Relaxed structures from a DFT study of these cases:
- N on O's site with added H near the interface of amorphous HfO2 on amorphous InGaZn4O7
- N on O's site near the interface of amorphous HfO2 on amorphous InGaZn4O7

They can include metastable forms and reference structures, such as a clean host or a free molecule. Learned potentials proposed many of the starting structures, and made any amorphous part.

A periodic cell (Ga11HHf40In11NO156Zn44, charge +3, net moment 1 μB), relaxed in r2SCAN:
264
Lattice="11 0 0 0 11 0 0 0 26.5684" pbc="T T T"
O 4.416 8.602 0.067
O 10.961 7.121 0.547
O 2.97 6.449 0.615
In 1.495 2.534 0.831
O 6.763 8.965 0.925
O 9.718 9.492 0.899
Zn 0.121 10.82 1.039
Zn 7.333 7.109 1.112
O 1.906 10.005 1.187
O 6.171 5.546 1.298
Zn 2.875 8.374 1.381
Zn 5.883 1.8 1.467
O 1.28 4.487 1.455
O 5.184 10.977 1.502
In 7.979 10.502 1.603
O 10.859 1.581 2.008
Zn 4.417 5.997 1.962
Zn 3.321 0.056 2.093
Zn 10.16 7.909 2.187
O 7.79 1.446 2.276
O 2.619 1.844 2.458
Zn 5.519 9.143 2.516
O 5.382 3.253 2.601
O 8.896 4.126 2.645
Ga 9.29 2.362 2.75
Zn 6.923 4.365 2.678
O 8.41 7.247 2.78
O 4.197 7.806 2.825
Zn 1.444 5.173 3.213
O 3.428 5.419 3.592
O 0.094 6.514 3.643
O 7.024 9.955 3.593
Zn 0.967 1.827 3.711
In 3.707 3.208 3.741
O 10.235 9.175 3.923
O 3.954 10.56 3.966
In 9.044 5.69 4.108
Zn 5.745 0.222 4.395
O 1.693 3.518 4.424
Zn 8.179 8.649 4.416
O 9.927 1.869 4.495
O 7.095 4.859 4.609
Ga 3.591 7.052 4.566
O 2.163 8.355 4.553
Zn 10.091 10.94 4.716
Ga 0.38 7.953 4.776
O 4.989 2.041 5.042
O 1.252 0.298 5.097
Ga 2.716 10.029 5.158
Zn 6.333 3.347 5.426
O 8.264 7.183 5.661
O 5.03 7.384 5.667
Zn 1.035 4.662 5.915
O 10.042 4.941 5.853
Zn 6.508 6.138 6.041
Zn 9.538 3.049 6.081
O 8.886 10.422 6.147
O 2.352 6.079 6.249
O 5.97 10.844 6.403
O 0.079 7.933 6.59
Ga 1.163 1.322 6.66
O 7.741 2.404 6.747
Zn 5.336 8.974 6.713
Zn 4.652 1.316 6.796
O 5.349 4.493 6.846
O 0.423 2.96 6.927
O 3.248 9.482 6.885
Ga 7.65 0.489 6.965
In 9.465 6.544 7.303
O 2.834 1.123 7.436
Zn 3.701 5.279 7.419
Zn 10.163 9.55 7.363
Zn 1.975 7.66 7.536
O 0.151 0.233 7.765
O 7.641 5.495 7.944
In 6.619 3.624 8.35
O 6.327 8.337 8.319
Ga 2.627 10.443 8.48
O 5.212 2.03 8.553
Zn 0.603 3.855 8.707
O 10.658 5.545 8.742
O 7.641 0.249 8.794
O 3.483 6.887 8.793
O 9.372 8.381 8.766
O 2.573 4.115 8.857
O 1.484 9.039 8.925
Zn 3.277 2.332 9.201
Zn 4.6 8.357 9.399
Ga 0.223 0.902 9.487
In 6.711 6.449 9.526
Zn 5.731 0.506 9.617
O 4.176 10.249 9.611
O 10.649 2.576 9.844
In 7.677 9.321 9.798
O 2.03 0.771 9.879
O 5.313 4.898 9.963
In 10.883 8.922 10.301
O 7.372 3.091 10.414
In 3.233 5.507 10.369
O 10.057 10.886 10.445
Zn 8.288 1.331 10.474
Ga 10.207 5.874 10.461
O 6.027 7.969 10.808
O 8.355 6.089 10.882
O 4.034 2.085 11.11
Zn 5.532 3.294 11.143
O 0.426 7.097 11.122
O 6.865 0.032 11.178
O 8.859 8.868 11.536
In 3.288 10.975 11.548
Zn 8.323 4.261 11.714
Zn 10.749 2.63 11.795
O 10.319 4.528 11.756
O 2.203 4.626 12.008
O 3.669 6.88 12.047
O 1.539 9.825 12.001
Zn 2.019 7.971 12.13
Zn 2.675 2.74 12.325
Zn 9.386 10.579 12.327
O 9.085 1.565 12.414
H 5.569 5.339 12.404
Zn 8.271 7.32 12.537
Ga 5.149 7.904 12.492
O 4.665 9.671 12.564
O 5.233 4.534 12.827
Zn 6.427 10.503 12.925
O 1.02 1.828 12.999
Zn 0.385 5.557 13.056
Zn 3.315 5.28 13.521
O 6.542 7.195 13.459
O 3.74 0.815 13.575
O 8.099 4.035 13.648
O 1.397 7.129 13.738
O 9.58 6.617 13.833
Zn 0.954 10.858 13.752
Ga 8.397 2.232 13.996
O 10.096 9.959 14.009
O 3.037 3.242 14.268
N 6.53 1.753 14.393
Zn 10.72 8.121 14.369
Zn 6.328 4.543 14.467
Zn 3.94 10.074 14.545
O 7.075 9.816 14.554
O 10.86 4.208 14.667
O 4.445 8.179 14.807
Hf 4.506 1.976 15.024
Hf 1.205 2.769 14.954
O 2.006 9.679 14.967
O 9.173 1.352 15.421
Hf 9.243 5.278 15.359
O 3.086 5.752 15.39
Hf 2.475 7.686 15.472
Hf 6.464 7.794 15.521
O 7.224 5.853 15.635
O 1.032 0.965 15.658
O 6.521 1.507 15.72
Hf 8.773 10.239 15.657
O 5.129 3.836 15.922
O 0.573 7.502 16.123
O 8.468 8.242 16.123
O 4.262 0.411 16.266
O 8.236 3.731 16.284
O 10.447 9.774 16.622
O 1.995 3.333 16.765
O 5.318 6.512 17.041
O 5.844 9.061 17.028
Hf 1.412 10.407 16.985
Hf 3.45 4.758 17.108
O 9.695 5.915 17.193
O 2.822 8.793 17.243
Hf 8.846 2.107 17.383
Hf 6.668 4.737 17.467
Hf 10.239 7.872 17.546
Hf 5.716 0.008 17.591
O 7.86 0.144 17.584
O 10.452 0.909 18.132
O 2.159 0.771 18.199
O 10.255 3.448 18.191
Hf 4.436 7.919 18.21
O 2.976 6.286 18.333
O 7.329 2.91 18.437
O 4.92 4.207 18.447
Hf 1.014 2.329 18.503
O 7.642 5.868 18.812
O 0.431 9.345 18.751
O 8.802 8.678 18.86
O 4.728 9.915 18.97
O 5.311 1.457 19.198
O 2.323 3.879 19.207
Hf 9.566 5.149 19.237
O 0.209 6.708 19.184
Hf 9.585 10.523 19.459
O 5.626 7.475 19.828
Hf 4.157 3.326 20.1
Hf 1.797 5.695 20.114
O 8.934 1.228 20.311
Hf 7.688 7.732 20.265
Hf 7.156 2.177 20.422
O 0.666 2.036 20.485
O 8.614 3.788 20.507
Hf 1.209 8.908 20.531
Hf 4.441 0.033 20.574
O 2.77 7.586 20.636
O 10.962 4.667 20.748
O 2.471 10.425 20.667
O 9.018 6.47 20.938
O 10.889 10.44 21.036
O 5.852 3.558 21.128
O 3.431 1.742 21.165
O 3.544 4.982 21.206
O 8.4 9.587 21.179
O 6.298 0.513 21.345
Hf 10.027 2.77 21.515
Hf 4.74 7.429 21.696
Hf 1.631 0.86 21.896
O 4.777 9.498 21.885
O 0 7.982 22.024
O 6.775 8.017 22.133
O 1.41 5.912 22.312
Hf 10.197 5.914 22.504
O 7.829 2.52 22.558
O 5.787 5.931 22.632
Hf 6.691 10.049 22.687
O 10.808 1.187 22.891
O 1.719 3.123 22.859
Hf 9.991 9.871 22.881
Hf 6.56 4.123 23.005
O 1.525 9.715 22.998
Hf 2.898 4.593 23.145
O 10.3 3.933 23.165
O 3.601 7.355 23.364
O 8.296 5.496 23.462
Hf 1.562 7.681 23.477
O 8.36 10.922 23.502
O 4.627 3.51 23.625
O 2.385 0.946 23.821
O 8.893 8.286 23.751
Hf 7.146 7.118 24.104
O 5.769 0.625 24.176
Hf 0.508 2.456 24.497
O 10.954 6.733 24.463
O 6.138 8.927 24.471
Hf 7.754 1.478 24.657
O 2.437 5.694 24.795
O 10.774 9.739 24.806
Hf 4.096 1.891 24.858
O 7.203 3.555 24.943
Zn 9.152 4.141 24.904
O 9.545 2.102 25.091
Hf 1.867 10.418 25.106
O 5.638 6.103 25.224
O 2.136 8.386 25.289
O 2.411 2.955 25.523
Hf 3.934 7.124 25.452
O 10.995 4.12 25.699
Hf 9.867 8.128 25.669
O 3.72 0.045 25.76
O 8.195 7.052 25.909
O 0.822 0.934 26.044
Hf 5.593 10.171 26.057
O 7.34 0.339 26.276
Zn 5.933 4.395 26.266
O 5.143 2.597 26.379
Hf 1.101 5.655 26.394

A periodic cell (Ga11HHf40In11NO156Zn44, charge +4), relaxed in r2SCAN:
264
Lattice="11 0 0 0 11 0 0 0 26.5684" pbc="T T T"
O 4.357 8.614 0.162
O 10.906 7.15 0.542
O 2.941 6.475 0.646
O 9.709 9.523 0.847
In 1.509 2.497 0.872
O 6.72 8.988 0.962
Zn 7.317 7.136 1.11
Zn 0.188 10.776 1.058
O 6.18 5.559 1.285
O 5.169 0.012 1.536
Zn 5.886 1.825 1.475
O 1.292 4.46 1.489
Zn 2.851 8.348 1.505
O 1.849 9.941 1.576
In 7.975 10.515 1.575
O 10.887 1.556 2.01
Zn 4.42 5.976 1.961
Zn 3.33 0.033 2.191
Zn 10.156 7.938 2.187
O 7.8 1.447 2.26
O 2.651 1.833 2.486
O 5.403 3.281 2.599
O 8.931 4.103 2.619
Zn 5.525 9.141 2.597
Ga 9.316 2.337 2.745
Zn 6.956 4.374 2.666
O 8.422 7.218 2.769
O 4.245 7.757 2.874
Zn 1.475 5.123 3.258
O 3.455 5.37 3.592
O 0.122 6.476 3.628
O 7.091 9.94 3.604
Zn 0.99 1.766 3.733
In 3.749 3.18 3.764
O 10.245 9.131 3.932
O 4.067 10.494 3.998
In 9.099 5.647 4.093
Zn 5.85 0.214 4.423
O 1.727 3.456 4.45
Zn 8.196 8.574 4.399
O 9.937 1.809 4.491
O 7.164 4.799 4.612
Ga 3.646 6.985 4.588
O 2.212 8.296 4.6
Zn 10.081 10.886 4.742
Ga 0.418 7.914 4.752
O 5.065 1.996 5.028
O 1.293 0.235 5.1
Ga 2.778 9.985 5.144
Zn 6.413 3.288 5.433
O 8.32 7.123 5.664
O 5.1 7.311 5.674
O 10.086 4.865 5.846
Zn 1.069 4.567 5.943
Zn 9.572 2.975 6.098
Zn 6.572 6.069 6.052
O 2.423 5.98 6.207
O 8.956 10.361 6.244
O 6.073 10.801 6.437
O 0.129 7.827 6.565
Ga 1.191 1.248 6.674
Zn 5.441 8.931 6.655
Zn 4.71 1.253 6.771
O 7.804 2.32 6.802
O 3.412 9.47 6.835
O 5.428 4.421 6.853
O 0.43 2.875 6.957
Ga 7.724 0.426 7.07
In 9.53 6.441 7.287
O 2.887 1.085 7.393
Zn 3.742 5.133 7.387
Zn 2.089 7.521 7.433
Zn 10.279 9.435 7.353
O 0.218 0.118 7.781
O 7.709 5.405 7.965
O 6.445 8.23 8.267
In 6.653 3.518 8.369
Ga 2.755 10.402 8.414
O 5.244 1.947 8.524
O 3.613 6.73 8.738
Zn 0.624 3.779 8.755
O 2.604 4.027 8.776
O 10.753 5.521 8.767
O 9.596 8.25 8.841
O 1.716 8.894 8.77
O 7.684 0.14 8.944
Zn 3.309 2.259 9.183
Zn 4.63 8.278 9.268
Ga 0.257 0.782 9.506
In 6.653 6.291 9.498
Zn 5.773 0.452 9.62
In 7.858 9.13 9.621
O 4.281 10.16 9.57
O 2.076 0.62 9.819
O 10.703 2.45 9.857
O 5.352 4.716 10.097
In 0.325 8.892 10.243
O 7.435 3.08 10.338
In 3.317 5.365 10.329
Ga 10.2 5.972 10.426
O 10.166 10.634 10.458
Zn 8.169 1.32 10.693
O 5.932 7.792 10.72
O 8.348 6.194 10.871
O 3.954 2.009 11.078
Zn 5.614 3.05 11.345
O 0.231 7.179 11.346
O 6.477 0.633 11.43
Zn 8.33 4.285 11.52
In 3.472 10.901 11.511
O 10.286 4.48 11.612
O 8.159 9.129 11.719
Zn 10.769 2.573 11.784
O 2.169 4.436 11.822
O 1.67 9.742 11.821
O 3.525 6.762 12.057
Zn 2.609 2.618 12.299
Ga 5.073 7.692 12.322
Zn 9.488 10.506 12.272
O 9.171 1.493 12.505
Zn 8.117 7.321 12.545
Zn 2.006 7.977 12.53
O 4.731 9.469 12.591
Zn 6.61 10.186 12.64
O 1.001 1.675 13.009
Zn 0.085 5.427 13.051
O 5.516 3.61 13.268
O 8.039 3.987 13.444
Zn 2.821 5.281 13.412
H 7.033 3.821 13.46
O 6.27 7.007 13.548
O 3.914 0.728 13.586
Zn 1.149 10.685 13.689
O 9.445 6.559 13.812
O 1.33 6.65 13.862
O 10.246 9.804 13.916
Ga 8.762 2.367 14.162
O 2.823 3.182 14.307
O 2.189 9.137 14.343
Zn 5.521 5.261 14.433
Zn 10.75 7.925 14.389
O 7.263 9.585 14.361
O 10.537 3.848 14.517
Zn 4.03 9.986 14.471
Hf 4.649 2.276 14.674
N 6.935 1.597 14.768
Hf 1.045 2.502 14.994
O 3.505 5.781 15.132
Hf 9.108 5.218 15.36
O 4.513 8.349 15.43
Hf 8.971 10.232 15.441
O 7.125 0.63 15.522
O 9.62 1.349 15.514
O 1.359 0.625 15.56
O 7.183 5.79 15.554
Hf 2.5 7.595 15.646
Hf 6.607 7.898 15.572
O 5.088 3.943 16.013
O 8.239 3.513 16.08
O 8.612 8.264 16.075
O 0.54 7.513 16.151
O 4.686 1.084 16.273
O 1.712 3.46 16.699
O 10.429 9.846 16.71
Hf 3.365 4.739 16.968
O 6.138 9.378 17.045
O 5.723 6.791 17.146
O 9.507 5.906 17.177
O 2.693 9.174 17.177
Hf 1.304 10.632 17.328
Hf 8.957 2.195 17.491
Hf 6.593 4.895 17.461
O 3.067 6.646 17.51
Hf 5.834 0.309 17.623
Hf 10.189 7.898 17.569
Hf 4.546 8.279 17.897
O 7.922 0.452 17.996
O 10.631 1.015 18.157
O 2.25 1.094 18.272
O 10.2 3.568 18.323
O 7.391 3.16 18.436
O 4.807 4.507 18.429
Hf 1.015 2.577 18.604
O 8.695 8.723 18.79
O 4.647 10.191 18.825
O 7.54 5.996 18.931
O 0.302 9.38 18.909
O 2.283 4.207 19.123
O 0.104 6.651 19.133
O 5.317 1.72 19.235
Hf 9.405 5.247 19.326
Hf 9.468 10.57 19.494
O 5.453 7.728 19.73
Hf 4.145 3.526 20.087
Hf 7.562 7.826 20.21
O 8.941 1.377 20.34
Hf 1.561 5.764 20.323
Hf 7.121 2.281 20.412
Hf 4.348 0.22 20.484
O 0.614 2.282 20.559
O 8.498 3.912 20.636
O 2.599 7.59 20.597
O 2.386 10.64 20.59
Hf 1.196 9.075 20.689
O 10.801 4.794 20.878
O 8.911 6.619 20.99
O 3.349 1.944 21.083
O 5.809 3.673 21.136
O 8.438 9.644 21.085
O 10.835 10.604 21.115
O 6.213 0.597 21.31
O 3.44 5.08 21.255
Hf 9.925 2.878 21.618
Hf 4.627 7.53 21.619
O 4.58 9.635 21.813
Hf 1.565 1.049 21.879
O 10.95 8.042 22.05
O 6.634 8.216 22.102
O 1.301 5.943 22.408
O 5.76 6.044 22.531
O 7.732 2.559 22.604
Hf 10.021 6.05 22.616
Hf 9.795 9.891 22.809
Hf 6.369 10.21 22.771
O 10.769 1.316 22.947
O 1.659 3.212 22.939
O 1.656 9.688 22.896
Hf 6.5 4.216 23.023
Hf 2.859 4.679 23.206
O 10.192 4.031 23.273
O 3.524 7.331 23.329
O 8.164 5.546 23.503
Hf 1.488 7.715 23.527
O 8.191 10.91 23.489
O 2.453 0.992 23.722
O 4.578 3.586 23.665
O 8.842 8.222 23.666
Hf 7.02 7.214 24.041
O 5.652 0.675 24.16
O 10.88 6.763 24.509
O 5.935 8.956 24.502
Hf 0.421 2.544 24.563
Hf 7.695 1.522 24.67
O 10.763 9.692 24.654
Hf 4.036 1.947 24.887
O 2.367 5.759 24.858
Hf 1.836 10.477 24.926
O 7.155 3.591 24.969
Zn 9.065 4.185 24.997
O 9.473 2.103 25.147
O 5.559 6.116 25.164
O 2.144 8.485 25.286
Hf 3.882 7.189 25.471
O 2.34 2.98 25.556
Hf 9.807 8.161 25.658
O 3.622 0.079 25.788
O 10.899 4.16 25.784
O 8.099 7.159 25.866
O 0.811 0.899 26.005
Hf 5.487 10.194 26.155
O 7.256 0.35 26.258
Zn 5.888 4.433 26.268
O 5.109 2.62 26.394
Hf 1.06 5.66 26.474

A periodic cell (Ga11HHf40In11NO156Zn44, charge +2), relaxed in r2SCAN:
264
Lattice="11 0 0 0 11 0 0 0 26.5684" pbc="T T T"
O 4.374 8.597 0.127
O 10.908 7.124 0.539
O 2.935 6.47 0.648
In 1.527 2.475 0.85
O 9.718 9.501 0.841
O 6.747 8.963 0.922
Zn 0.199 10.756 1.032
Zn 7.323 7.106 1.095
O 6.18 5.53 1.289
Zn 5.893 1.787 1.435
O 1.317 4.441 1.479
Zn 2.862 8.348 1.473
O 5.171 10.972 1.508
O 1.847 9.925 1.609
In 7.983 10.501 1.557
Zn 4.426 5.982 1.949
O 10.901 1.545 2.001
Zn 3.343 0.021 2.177
Zn 10.166 7.931 2.175
O 7.816 1.426 2.268
O 2.662 1.823 2.477
Zn 5.533 9.141 2.541
O 5.426 3.231 2.591
O 8.937 4.089 2.632
Ga 9.33 2.321 2.742
Zn 6.959 4.349 2.67
O 8.432 7.206 2.757
O 4.255 7.761 2.861
Zn 1.491 5.119 3.241
O 3.474 5.368 3.588
O 0.137 6.473 3.625
O 7.089 9.927 3.586
Zn 1.004 1.762 3.72
In 3.765 3.171 3.751
O 10.251 9.131 3.928
O 4.071 10.507 3.997
In 9.101 5.645 4.095
Zn 5.857 0.205 4.42
O 1.742 3.456 4.441
Zn 8.198 8.569 4.377
O 9.955 1.808 4.492
O 7.159 4.805 4.613
Ga 3.661 6.99 4.582
O 2.225 8.299 4.601
Ga 0.429 7.915 4.746
Zn 10.094 10.882 4.755
O 5.075 1.997 5.03
O 1.304 0.241 5.098
Ga 2.789 9.991 5.144
Zn 6.42 3.292 5.443
O 8.332 7.13 5.647
O 5.114 7.32 5.669
O 10.09 4.875 5.847
Zn 1.079 4.58 5.933
Zn 9.588 2.982 6.1
Zn 6.581 6.074 6.079
O 2.433 5.988 6.206
O 8.963 10.37 6.255
O 6.086 10.812 6.433
O 0.137 7.839 6.558
Ga 1.208 1.268 6.668
Zn 5.453 8.937 6.664
Zn 4.729 1.27 6.784
O 7.817 2.331 6.804
O 5.417 4.415 6.849
O 3.426 9.485 6.837
O 0.452 2.899 6.95
Ga 7.732 0.437 7.081
In 9.525 6.469 7.294
O 2.901 1.102 7.388
Zn 3.743 5.144 7.413
Zn 2.084 7.525 7.445
Zn 10.3 9.451 7.376
O 0.212 0.157 7.762
O 7.679 5.458 7.939
O 6.452 8.248 8.265
In 6.656 3.552 8.379
Ga 2.764 10.412 8.416
O 5.261 1.958 8.537
O 3.602 6.751 8.743
Zn 0.632 3.806 8.761
O 2.607 4.067 8.797
O 10.733 5.531 8.765
O 9.589 8.25 8.824
O 1.686 8.923 8.75
O 7.674 0.154 8.956
Zn 3.302 2.291 9.188
Zn 4.648 8.283 9.268
Ga 0.267 0.796 9.502
Zn 5.767 0.441 9.642
In 6.684 6.293 9.557
In 7.856 9.133 9.649
O 4.278 10.164 9.582
O 2.085 0.626 9.799
O 10.734 2.469 9.856
O 5.367 4.715 10.079
O 7.526 3.165 10.309
In 0.326 8.892 10.267
In 3.356 5.404 10.367
Ga 10.201 5.976 10.441
O 10.176 10.633 10.414
Zn 8.206 1.364 10.62
O 5.94 7.832 10.72
O 8.358 6.201 10.903
O 3.916 2.063 11.059
Zn 5.686 2.897 11.265
O 0.285 7.161 11.336
O 6.448 0.831 11.434
In 3.438 10.947 11.525
O 10.349 4.52 11.629
Zn 8.365 4.306 11.651
O 8.199 9.157 11.691
Zn 10.795 2.62 11.795
O 1.625 9.803 11.83
O 2.263 4.478 11.886
O 3.541 6.899 12.051
Zn 9.457 10.516 12.242
Ga 5.098 7.861 12.342
O 9.182 1.493 12.388
Zn 2.717 2.657 12.454
Zn 8.08 7.423 12.567
Zn 2.055 8.095 12.603
O 4.761 9.623 12.65
O 1.015 1.762 13.03
Zn 6.463 10.728 13.029
Zn 0.123 5.539 13.067
O 5.658 3.594 13.219
H 6.665 3.696 13.378
Zn 2.818 5.404 13.422
O 3.883 0.858 13.499
O 8.171 3.971 13.538
O 6.227 7.017 13.522
Zn 1.104 10.748 13.719
O 9.437 6.64 13.775
O 10.204 9.906 13.943
Ga 8.522 2.22 14.035
O 1.33 6.811 13.967
O 2.296 9.279 14.341
O 2.918 3.168 14.435
Zn 5.529 5.311 14.43
Zn 10.653 8.011 14.433
O 7.189 9.489 14.357
N 6.923 1.309 14.601
O 10.842 4.189 14.596
Zn 4.051 10.161 14.619
Hf 4.793 2.173 14.736
Hf 1.009 2.562 15.005
O 3.577 5.839 15.09
Hf 9.132 5.181 15.26
O 9.73 1.677 15.387
Hf 8.789 10.264 15.394
O 7.182 5.853 15.514
O 4.511 8.4 15.494
O 1.249 0.625 15.567
Hf 2.518 7.698 15.648
Hf 6.589 7.875 15.566
O 7.339 0.808 15.99
O 5.13 3.89 15.957
O 8.605 8.275 16.023
O 4.649 0.792 16.155
O 8.151 3.713 16.228
O 0.56 8.101 16.187
O 1.741 3.421 16.761
Hf 3.367 4.718 16.875
O 10.03 10.075 16.915
O 9.662 5.986 17.043
O 5.655 6.723 17.127
O 6.211 9.316 17.125
O 2.734 9.204 17.213
Hf 8.823 2.146 17.341
Hf 1.181 10.531 17.262
Hf 6.611 4.846 17.378
O 2.981 6.612 17.452
Hf 10.097 7.935 17.548
Hf 5.866 0.256 17.631
Hf 4.547 8.245 17.9
O 2.075 0.972 18.248
O 10.465 1.057 18.249
O 10.141 3.542 18.202
O 7.301 3.107 18.401
O 4.754 4.443 18.358
O 7.773 0.569 18.477
Hf 0.935 2.539 18.585
O 7.623 5.972 18.814
O 8.692 8.709 18.866
O 0.294 9.354 18.866
O 4.68 10.122 18.859
O 0.102 6.634 19.136
O 5.211 1.67 19.185
O 2.232 4.126 19.194
Hf 9.452 5.196 19.248
Hf 9.433 10.613 19.468
O 5.455 7.62 19.725
Hf 4.154 3.466 20.039
Hf 7.548 7.75 20.207
Hf 7.159 2.165 20.282
Hf 1.557 5.715 20.31
Hf 4.339 0.165 20.492
O 8.517 3.815 20.539
O 8.949 1.258 20.621
O 0.566 2.238 20.563
O 2.597 7.552 20.593
Hf 1.167 9.02 20.637
O 2.381 10.572 20.608
O 10.787 4.766 20.867
O 8.882 6.538 20.977
O 3.321 1.904 21.056
O 5.84 3.558 21.087
O 10.815 10.524 21.099
O 3.474 5.063 21.24
O 8.309 9.611 21.181
O 6.189 0.579 21.304
Hf 9.881 2.822 21.636
Hf 4.611 7.45 21.605
Hf 1.557 1.016 21.849
O 4.633 9.559 21.79
O 10.936 7.985 22.034
O 6.622 8.081 22.096
O 1.31 5.897 22.402
O 7.783 2.544 22.646
O 5.716 5.955 22.559
Hf 10.024 6 22.582
Hf 6.5 10.111 22.651
Hf 9.802 9.863 22.803
O 1.674 3.177 22.935
O 1.628 9.638 22.893
O 10.801 1.249 22.98
Hf 6.499 4.135 22.975
Hf 2.881 4.641 23.181
O 10.211 3.998 23.288
O 3.52 7.306 23.333
O 8.164 5.498 23.465
Hf 1.48 7.676 23.506
O 8.226 10.883 23.529
O 4.585 3.522 23.635
O 2.497 0.935 23.678
O 8.83 8.19 23.675
Hf 7.014 7.143 24.041
O 5.682 0.638 24.162
O 10.884 6.724 24.505
O 6.004 8.937 24.462
Hf 7.695 1.503 24.65
Hf 0.421 2.525 24.553
O 10.757 9.654 24.656
Hf 4.056 1.882 24.845
O 2.38 5.705 24.856
Hf 1.834 10.443 24.886
O 7.137 3.575 24.967
Zn 9.056 4.156 24.986
O 9.473 2.09 25.16
O 5.549 6.106 25.195
O 2.128 8.452 25.278
O 2.341 2.926 25.532
Hf 3.867 7.162 25.461
Hf 9.803 8.119 25.639
O 3.625 0.028 25.763
O 10.898 4.133 25.8
O 8.115 7.075 25.861
O 0.821 0.86 25.991
Hf 5.513 10.172 26.079
O 7.247 0.36 26.276
Zn 5.874 4.401 26.261
O 5.079 2.596 26.384
Hf 1.058 5.637 26.456
